Relaxed structures: Fm-3m YP(100) on P4/nmm CaHI(001)

1 cell of YP(100) on 1 of CaHI(001), with [01-1] along [100]; the film is strained by +0.1% and +0.1% in the plane and +0.2% along its normal. The learned potential PET-MAD placed the film on the substrate, for up to three pairs of terminations. DFT then relaxed up to 6 Å on each side of the interface, with the rest of the substrate held and the rest of the film rigid, and the same atoms of each slab alone.

The interface (6 Ca, 6 H, 6 I, 5 P and 5 Y atoms), relaxed in r2SCAN+rVV10:
28
Lattice="4.0116 0 0 0 4.0116 0 0 0 51.2" pbc="T T F"
I 2.009 4.011 6.806
Ca 0.002 2.004 8.399
H 0.002 0 9.611
H 2.004 2.005 9.611
Ca 2.006 0 10.823
I 0 2.006 12.395
I 2.006 0 15.58
Ca 0 2.006 17.152
H 0 0 18.366
H 2.006 2.006 18.366
Ca 2.006 0 19.581
I 0 2.006 21.153
I 2.006 0 24.338
Ca 4.01 2.007 25.895
H 4.01 0.002 27.113
H 2.003 2.007 27.113
Ca 2.003 0.002 28.319
I 4.008 2.009 29.842
P 1.994 0.014 33.029
Y 4 2.02 33.151
Y 1.993 0.016 35.893
P 3.999 2.021 35.922
P 1.993 0.016 38.746
Y 3.999 2.022 38.746
Y 1.992 0.018 41.591
P 3.995 2.024 41.564
Y 3.998 2.026 44.318
P 1.993 0.019 44.437

The strained slab of Fm-3m YP(100) alone (5 P and 5 Y atoms), relaxed in r2SCAN+rVV10:
10
Lattice="4.0116 0 0 0 4.0116 0 0 0 25.6" pbc="T T F"
P 1.983 0.034 7.109
Y 3.989 2.04 7.228
Y 1.982 0.032 9.955
P 3.986 2.038 9.981
P 1.985 0.031 12.801
Y 3.991 2.037 12.801
Y 1.984 0.033 15.645
P 3.987 2.039 15.618
Y 3.99 2.041 18.372
P 1.985 0.034 18.491
